Relaxed structures: amorphous Zr70Y21Hf9 oxide

A learned potential made each cell by melting and quenching, and DFT then relaxed it at 0 K.

A cell of the glass, with its volume free (Hf3O66Y8Zr24), relaxed in r2SCAN+rVV10:
101
Lattice="10.861 0 0 0 10.861 0 0 0 10.861" pbc="T T T"
O 3.532 0.167 0.068
Zr 9.509 7.021 0.124
O 0.124 8.368 0.116
O 3.203 8.192 0.263
O 7.886 8.294 0.392
Zr 1.058 4.695 0.459
O 8.036 2.257 0.725
O 8.264 5.483 0.826
O 2.48 3.314 1.136
O 5.015 2.357 1.254
O 5.09 5.262 1.28
Zr 4.492 9.46 1.286
O 10.255 3.76 1.374
O 2.567 5.839 1.356
Zr 6.609 6.591 1.405
O 0.075 6.189 1.549
Zr 1.607 7.876 1.643
O 1.582 9.879 1.686
O 6.36 10.819 1.696
O 5.986 8.324 2.23
Zr 7.868 9.459 2.23
O 9.581 10.588 2.187
Y 9.287 1.955 2.425
Zr 3.877 4.134 2.492
O 8.946 7.513 2.507
Hf 9.267 5.293 2.729
O 3.364 8.212 2.847
O 4.026 10.673 2.79
Zr 5.368 1.309 3.064
Zr 0.553 10.425 3.221
O 0.518 1.57 3.348
O 7.177 5.802 3.334
O 0.73 8.103 3.484
O 3.582 2.341 3.581
O 7.327 1.448 3.693
O 8.945 3.635 3.898
O 5.688 3.667 3.862
O 3.76 5.502 3.996
O 7.971 9.344 4.163
O 10.264 5.898 4.356
Hf 3.759 9.378 4.41
O 1.38 4.071 4.643
Zr 9.615 7.955 4.569
Zr 5.685 5.629 4.746
Y 1.669 6.361 4.726
Zr 1.925 2.166 4.769
O 2.118 10.634 4.778
O 10.416 9.832 5
O 5.213 10.775 5.003
Zr 7.262 2.913 5.057
O 5.184 7.697 5.118
O 2.634 8.264 5.732
Y 10.312 3.877 5.844
O 8.163 7.461 5.861
Y 6.689 9.176 5.924
O 7.156 4.811 6.104
O 0.487 1.864 6.178
O 0.165 7.601 6.217
O 8.718 2.287 6.325
Zr 0.964 9.543 6.445
O 5.95 2.374 6.543
O 3.065 2.561 6.693
O 4.735 5.255 6.813
O 2.263 6.08 6.93
Y 4.491 0.774 7.043
Zr 4.117 7.369 7.003
O 9.763 5.524 7.218
O 4.423 9.43 7.295
Zr 7.957 6.279 7.489
O 2.263 0.057 7.555
O 0.863 4.09 7.617
O 7.099 10.445 7.65
O 10.301 10.603 7.64
O 6.366 7.65 7.744
Zr 2.854 4.267 7.816
Zr 8.592 1.005 7.864
Zr 5.963 3.668 8.145
Zr 0.521 6.358 8.093
Zr 0.977 1.675 8.153
O 1.006 8.524 8.453
O 10.014 2.134 8.947
O 7.409 2.327 8.93
O 7.346 4.904 8.909
O 3.676 7.413 8.863
O 8.943 7.615 8.966
O 4.895 1.856 9.112
O 4.407 4.431 9.34
Y 2.973 9.542 9.258
O 2.184 2.788 9.365
Zr 6.987 8.786 9.362
O 2.023 5.562 9.609
Zr 10.459 9.81 9.578
O 1.003 0.202 9.825
O 8.468 10.499 9.796
O 10.388 5.449 9.9
Y 8.836 3.656 10.163
O 5.554 9.788 10.22
O 5.798 7.089 10.436
Zr 3.929 6.198 10.486
Y 6.58 1.04 10.588
Hf 3.538 2.078 10.68

A cell of the glass, with its volume free (Hf3O63Y6Zr24), relaxed in r2SCAN+rVV10:
96
Lattice="10.6138 0 0 0 10.6138 0 0 0 10.6138" pbc="T T T"
O 3.448 0.099 0.123
Zr 6.601 2.159 0.305
O 9.223 10.169 0.323
O 1.763 2.828 0.4
O 1.241 7.139 0.447
Zr 10.341 3.028 0.494
Zr 0.172 8.915 0.495
Zr 3.264 6.877 0.946
O 6.7 9.501 1.04
O 5.928 3.984 1.181
O 10.6 4.916 1.232
Zr 3.656 3.331 1.253
O 4.187 8.749 1.474
O 4.909 1.604 1.582
O 5.177 6.38 1.636
O 1.435 9.783 1.833
O 10.154 1.656 1.961
O 7.391 1.477 2.087
Zr 3.426 0.053 2.234
O 2.816 4.919 2.195
Zr 6.024 8.164 2.329
Y 8.58 10.358 2.357
O 7.435 6.545 2.541
O 9.897 8.25 2.514
O 2.552 1.891 2.618
Zr 0.984 5.374 2.979
O 2.273 7.279 3.045
Zr 6.087 5.015 3.185
O 5.149 10.437 3.405
O 4.738 3.292 3.487
Zr 0.736 1.52 3.636
Zr 6.078 1.738 3.551
O 7.308 3.501 3.613
O 0.451 3.59 3.645
Zr 0.932 8.792 3.691
O 7.361 8.943 3.716
O 4.968 7.921 4.043
O 2.322 10.257 4.062
O 10.16 10.352 4.123
Zr 8.547 7.288 4.169
O 10.15 6.04 4.369
Y 9.032 3.975 4.879
O 2.05 5.372 4.886
O 4.812 5.461 4.902
Hf 3.339 7.041 4.928
O 7.275 0.546 5.023
O 7.452 5.766 4.979
O 9.895 1.946 5.225
Y 3.284 3.555 5.15
Zr 5.721 9.534 5.215
O 1.885 1.838 5.381
O 1.47 8.004 5.494
O 4.728 0.651 5.853
O 8.849 8.459 5.86
Zr 9.07 0.042 5.999
O 3.954 8.671 6.093
Y 2.523 10.349 6.282
O 7.334 3.561 6.469
Zr 6.18 5.168 6.58
O 6.338 7.788 6.679
Zr 1.006 5.835 6.759
Zr 0.573 2.32 6.929
O 4.626 3.626 6.942
O 10.084 4.165 6.879
O 0.298 0.182 6.999
O 1.997 3.876 7.035
O 3.088 6.459 7.011
O 8.882 1.675 7.526
O 10.138 6.794 7.73
O 2.677 1.315 7.805
Y 5.016 1.549 7.879
Hf 4.608 7.805 7.891
Zr 8.222 7.755 7.895
O 8.435 9.817 7.959
O 7.633 5.695 8.073
Zr 8.364 3.524 8.276
O 5.07 5.755 8.283
O 4.557 9.824 8.264
Zr 3.393 4.542 8.504
O 1.521 5.475 8.809
Zr 9.556 0.427 9.124
O 0.309 2.142 9.096
O 6.556 3.476 9.236
O 6.357 7.929 9.316
O 3.87 2.719 9.615
O 0.828 10.192 9.648
O 6.069 0.716 9.668
Zr 2.195 1.245 9.707
O 9.323 4.471 9.813
Zr 10.524 6.076 9.841
O 3.82 7.777 9.8
O 9.374 7.702 9.934
O 8.605 2.066 10.182
Y 6.177 5.621 10.157
Hf 5.191 9.53 10.231
O 3.801 5.122 10.471

A cell of the glass, with its volume free (Hf3O66Y8Zr24), relaxed in r2SCAN+rVV10:
101
Lattice="11.0203 0 0 0 11.0203 0 0 0 11.0203" pbc="T T T"
O 2.097 5.57 0.249
O 0.452 8.808 0.203
Zr 6.873 2.452 0.315
O 9.994 11.018 0.287
O 8.017 8.149 0.432
O 10.223 6.461 0.541
Zr 1.035 10.741 0.46
O 5.759 6.243 0.638
O 3.871 8.653 0.686
O 7.781 4.363 1.044
O 10.951 3.525 1.194
Y 3.681 6.535 1.271
O 2.745 2.692 1.392
Zr 9.733 1.641 1.52
O 5.408 10.614 1.541
O 7.742 1.131 1.727
O 5.614 3.085 1.744
O 2.237 10.321 2.054
O 0.372 0.76 2.266
Hf 6.366 5.021 2.271
Y 9.307 7.578 2.327
Zr 3.994 9.457 2.501
O 4.338 5 2.673
Zr 3.907 3.052 2.953
Zr 6.737 0.027 3.117
O 3.196 7.592 3.104
Zr 0.108 3.98 3.184
O 10.165 5.676 3.34
O 7.266 6.632 3.297
O 8.11 9.579 3.329
O 9.611 2.652 3.399
O 10.687 9.025 3.412
O 1.995 3.734 3.789
Zr 1.143 10.53 3.825
O 5.101 1.329 3.943
O 5.587 9.243 3.869
O 6.814 4.104 4.028
O 3.117 9.866 4.365
O 7.686 1.197 4.546
O 2.134 1.047 4.782
O 10.502 0.244 4.925
Y 8.6 5.263 4.856
Zr 6.517 7.782 4.947
Zr 9.389 9.516 4.941
O 4.095 3.451 5.141
O 8.843 7.51 5.088
Zr 3.078 7.95 5.098
O 4.816 6.511 5.157
Zr 6.172 2.631 5.284
Hf 9.402 1.875 5.417
O 10.934 3.444 5.417
O 1.218 8.804 5.617
Zr 2.049 2.789 5.693
Y 4.041 -0.001 6.019
O 8.108 3.391 6.126
O 7.388 9.299 6.084
O 4.571 8.801 6.413
O 7.259 6.203 6.546
Zr 4.113 5.225 6.573
O 6.006 1.114 6.692
O 9.874 5.647 6.828
O 2.771 6.895 6.79
O 9.912 9.136 6.923
O 8.769 0.81 7.04
O 2.165 4.436 6.956
O 3.258 1.73 7.139
O 5.66 3.829 7.067
Zr 8.866 7.415 7.346
O 0.578 2.174 7.534
Zr 0.112 4.292 7.583
Zr 0.862 8.994 7.644
O 2.502 10.255 7.551
Zr 7.162 10.597 7.701
Zr 7.515 4.429 7.875
Hf 3.963 7.969 8.184
O 4.85 6.195 8.254
O 9.366 3.565 8.485
O 5.197 10.773 8.54
Zr 1.955 0.99 8.622
Y 5.008 2.16 8.577
O 7.74 8.523 8.666
O 10.516 7.62 8.815
O 0.247 10.572 8.869
Y 9.762 1.356 9.029
O 2.143 7.96 9.088
O 8.053 5.935 9.216
O 6.724 3.374 9.433
O 8.067 11.002 9.418
O 3.006 2.729 9.478
O 0.447 4.865 9.5
O 5.268 8.493 9.668
Y 9.379 9.296 10.122
Zr 6.776 7.247 10.21
O 0.757 1.693 10.333
O 2.802 10.935 10.297
Zr 0.758 6.93 10.37
O 5.449 1.289 10.565
Y 9.42 4.599 10.644
Zr 4.716 10.367 10.559
O 8.938 2.409 10.814
Zr 1.792 3.456 10.892

A cell of the glass, with its volume free (Hf3O68Y8Zr25), relaxed in r2SCAN+rVV10:
104
Lattice="10.984 0 0 0 10.984 0 0 0 10.984" pbc="T T T"
Zr 3.151 5.928 0.243
Zr 4.548 0.192 0.257
Zr 6.111 3.929 0.344
O 9.208 0.464 0.479
Zr 10.969 10.369 0.553
O 10.681 3.327 0.696
O 7.226 8.335 0.784
O 9.987 6.154 0.891
O 6.43 0.337 1.097
Zr 1.452 2.261 1.096
O 7.879 2.838 1.303
O 7.238 5.449 1.331
O 4.677 5.57 1.599
Y 5.345 7.792 1.58
O 4.162 9.635 1.637
O 3.298 1.172 1.737
O 1.923 6.383 1.863
O 9.676 9.14 1.873
O 1.353 9.229 1.858
Zr 0.178 7.547 2.025
O 5.375 3.131 2.095
O 0.645 0.764 2.213
Y 9.225 4.435 2.273
Zr 6.961 1.516 2.74
Zr 2.646 10.369 2.796
O 1.995 3.173 2.882
Zr 6.064 5.049 3.302
O 10.734 5.736 3.422
Zr 3.93 2.398 3.497
O 8.136 0.279 3.632
O 5.211 0.719 3.669
O 9.727 2.914 3.722
O 5.542 6.96 3.67
Zr 9.365 9.724 3.738
Y 1.801 5.152 3.867
O 8.061 5.407 4.046
O 6.867 3.12 4.133
O 10.871 8.102 4.073
O 4.166 4.464 4.166
O 2.629 0.829 4.336
Y 0.535 1.766 4.348
O 2.996 9.206 4.464
O 10.849 10.687 4.615
O 8.322 8.311 4.72
Zr 9.558 6.62 5.067
Zr 8.555 3.191 5.404
Y 4.307 7.505 5.39
Zr 4.327 0.109 5.579
O 4.341 2.25 5.55
O 1.754 3.486 5.593
O 2.501 6.196 5.696
O 5.42 9.3 5.907
Y 1.051 9.361 5.881
O 9.804 4.794 6.072
O 10.332 2.273 6.201
Zr 3.852 4.139 6.265
O 8.031 1.321 6.392
O 5.149 5.727 6.661
O 0.09 7.275 6.712
Y 7.496 8.809 6.695
O 8.377 6.844 6.904
O 0.654 0.342 6.998
O 3.001 10.305 6.986
O 7.653 3.834 7.207
O 9.482 9.627 7.158
O 5.304 0.305 7.402
Hf 0.746 3.151 7.376
Zr 9.639 0.684 7.526
Zr 1.766 6.604 7.712
O 3.616 7.583 7.772
Y 6.574 1.976 7.945
O 4.804 3.275 7.857
O 2.598 4.615 7.887
Zr 8.906 5.208 7.948
O 6.092 8.15 8.249
O 1.317 8.813 8.195
O 2.134 2.018 8.347
O 0.121 4.814 8.295
Zr 4.579 9.56 8.265
Zr 5.273 6.387 8.626
Zr 1.647 10.934 8.714
O 10.334 2.255 8.794
Zr 10.361 8.51 8.779
O 8.153 0.704 9.117
Zr 3.466 3.192 9.312
O 9.823 6.612 9.375
O 10.682 10.517 9.364
O 7.103 5.929 9.466
O 8.431 8.683 9.628
O 3.369 10.341 9.72
O 1.627 6.36 9.826
O 5.847 10.284 9.845
O 7.034 2.924 9.891
O 9.15 4.366 9.974
O 4.602 4.826 10.03
Zr 8.936 2.321 10.409
Hf 0.059 5.036 10.367
O 4.377 7.347 10.496
O 4.585 2.133 10.559
O 1.415 0.779 10.709
Zr 7.65 10.213 10.718
O 2.086 3.983 10.816
Hf 8.276 6.878 10.776
O 0.03 8.463 10.851

A cell of the glass, with its volume free (Hf4O65Y6Zr24), relaxed in r2SCAN+rVV10:
99
Lattice="10.8039 0 0 0 10.8039 0 0 0 10.8039" pbc="T T T"
Zr 2.902 7.929 0.035
O 7.19 2.65 0.113
O 4.138 6.322 0.613
Zr 5.962 9.221 0.604
O 2.002 4.537 0.814
Y 8.771 7.29 0.838
Zr 0.293 1.234 1.101
O 4.294 3.366 1.141
O 8.135 9.636 1.335
Zr 7.723 1.02 1.383
Zr 6.321 4.17 1.373
O 2.433 0.553 1.507
O 10.659 5.878 1.573
O 1.58 8.069 1.586
O 3.977 8.854 1.636
Zr 4.248 1.347 1.913
O 7.773 5.411 1.919
O 5.839 0.009 2.01
O 0.305 10.288 2.179
O 0.925 2.641 2.376
O 6.252 8.082 2.528
O 9.342 1.364 2.554
O 6.36 2.456 2.636
Hf 4.583 6.81 2.645
Zr 2.413 4.057 2.721
Zr 2.215 9.651 2.741
O 9.54 7.786 2.873
O 5.284 4.981 3.109
O 2.724 6.107 3.06
Zr 9.351 9.746 3.053
Hf 0.713 6.757 3.194
O 3.629 2.622 3.56
O 3.908 0 3.732
Zr 5.635 9.567 3.842
O 7.557 10.452 3.816
Y 8.302 5.94 4.048
O 0.998 4.61 4.052
O 1.53 8.459 4.2
O 4.376 7.963 4.282
Y 10.745 2.529 4.364
Zr 5.573 3.195 4.464
O 10.344 6.545 4.835
O 9.827 10.282 4.93
O 1.34 0.769 4.967
O 9.369 4.16 5.019
O 6.797 4.52 5.3
O 6.893 1.889 5.37
O 7.692 7.383 5.472
Zr 3.171 0.97 5.736
Zr 7.985 0.121 5.801
O 6.257 9.78 5.785
O 4.255 2.74 6.023
Y 2.925 7.892 5.965
O 9.448 1.679 6.21
Zr 0.164 5.246 6.22
O 3.694 9.958 6.251
Zr 8.075 3.308 6.39
O 1.071 3.371 6.425
O 2.067 5.933 6.44
Zr 0.221 10.608 6.572
O 1.191 8.956 7.093
Zr 8.356 7.524 7.241
O 9.124 9.521 7.169
Y 3.079 4.176 7.29
O 4.71 7.685 7.372
O 1.996 1.012 7.532
O 10.299 6.82 7.568
Zr 5.379 9.545 7.579
O 9.493 4.16 7.702
O 7.198 0.447 7.849
O 7.341 5.934 8.135
O 4.547 0.48 8.23
O 7.076 3.097 8.202
O 10.356 0.425 8.41
Y 0.238 2.549 8.41
O 7.025 8.577 8.421
O 4.059 5.624 8.762
Hf 0.431 8.159 8.783
O 4.14 2.893 9.053
O 1.684 4.218 9.085
Zr 5.739 6.766 9.117
Zr 5.91 1.682 9.19
Zr 8.648 10.374 9.199
Zr 2.828 0.525 9.473
Zr 8.18 4.361 9.46
O 1.975 9.453 9.71
O 4.653 8.704 9.832
O 9.631 8.671 9.808
O 1.398 6.817 9.881
O 9.338 5.946 10.025
O 1.362 1.656 10.189
O 6.836 0.043 10.309
O 9.963 3.457 10.252
Zr 3.557 4.401 10.295
O 6.216 4.913 10.273
Hf 0.325 5.083 10.583
O 4.447 0.913 10.715
O 9.346 0.775 10.8
O 6.782 7.507 10.786

A cell of the glass, with its volume free (Hf3O66Y8Zr24), relaxed in r2SCAN+rVV10:
101
Lattice="10.8826 0 0 0 10.8826 0 0 0 10.8826" pbc="T T T"
O 0.081 1.2 0.021
O 5.367 2.471 0.204
O 7.593 9.903 0.214
O 2.869 1.509 0.293
Zr 8.984 0.455 0.403
O 2.061 9.941 0.423
O 7.205 4.494 0.462
O 10.213 9.645 0.468
Zr 0.322 5.491 0.689
O 7.339 7.383 0.825
O 4.348 4.753 0.99
Zr 6.055 8.948 1.084
O 4.044 7.677 1.217
O 1.515 3.328 1.301
O 4.506 10.394 1.352
Zr 6.968 2.745 1.549
O 10.084 7.121 1.466
Zr 3.794 2.806 1.627
O 9.753 4.246 1.61
Y 1.144 0.833 1.891
Y 8.199 5.833 2.113
O 8.245 1.317 2.185
Zr 2.964 9.177 2.251
Zr 3.508 5.996 2.431
O 1.359 5.616 2.459
O 5.43 1.893 2.662
O 6.654 9.647 2.976
O 2.88 1.488 3.091
O 7.093 4.097 3.127
O 1.091 9.763 3.075
O 10.703 1.875 3.275
Zr 0.149 3.912 3.276
O 3.729 4.095 3.412
Y 0.278 7.563 3.351
O 2.519 7.546 3.502
O 4.992 6.489 3.692
O 10.089 5.701 3.837
O 4.027 9.624 3.817
Zr 5.419 0.181 3.927
O 7.964 7.136 3.893
O 9.171 10.424 4.064
Zr 8.771 1.524 4.206
Zr 5.665 4.751 4.55
Zr 3.103 2.518 4.835
Zr 7.797 9.005 4.75
O 1.44 3.761 4.903
O 6.98 1.141 5.022
O 9.663 3.561 5.029
Y 0.29 10.3 5.196
O 5.108 2.998 5.256
O 10.124 8.214 5.296
Zr 8.908 5.981 5.446
Y 4.018 8.063 5.435
O 5.96 9.455 5.529
O 4.168 0.709 5.623
O 1.484 1.282 5.795
O 7.212 4.993 5.844
O 9.867 1.192 5.959
O 2.364 9.432 6.013
O 4.526 5.562 6.22
Zr 0.192 2.888 6.384
O 7.805 7.515 6.399
O 8.335 9.958 6.738
O 3.246 2.655 6.948
Zr 5.353 1.912 6.995
Zr 2.642 0.124 7.161
O 10.036 6.286 7.184
Zr 9.544 8.428 7.447
Y 6.307 6.222 7.532
O 4.876 8.029 7.542
O 0.103 10.04 7.45
Zr 8.851 0.911 7.694
O 1.198 4.159 7.664
Zr 3.357 4.567 7.726
O 2.316 6.475 7.829
O 6.904 0.994 7.948
Y 6.321 9.582 7.945
O 9.555 2.855 8.038
O 5.295 3.546 8.124
O 4.408 0.439 8.293
Zr 0.561 5.932 8.612
O 1.483 1.096 8.746
O 7.317 4.818 8.882
O 7.98 8.207 8.883
O 2.522 9.633 8.904
O 4.694 5.86 9.119
O 10.686 8.179 9.208
O 9.403 10.802 9.28
Y 3.461 7.606 9.42
O 3.13 3.755 9.623
Hf 0.545 10.171 9.608
Zr 8.823 4.012 9.801
O 0.127 4.162 9.932
O 5.139 9.217 10.022
Hf 1.516 2.658 10.063
Zr 5.496 4.281 10.077
O 9.561 6.027 10.152
Zr 3.757 10.756 10.273
O 1.623 6.471 10.394
O 8.181 2.218 10.595
Hf 9.024 8.07 10.665
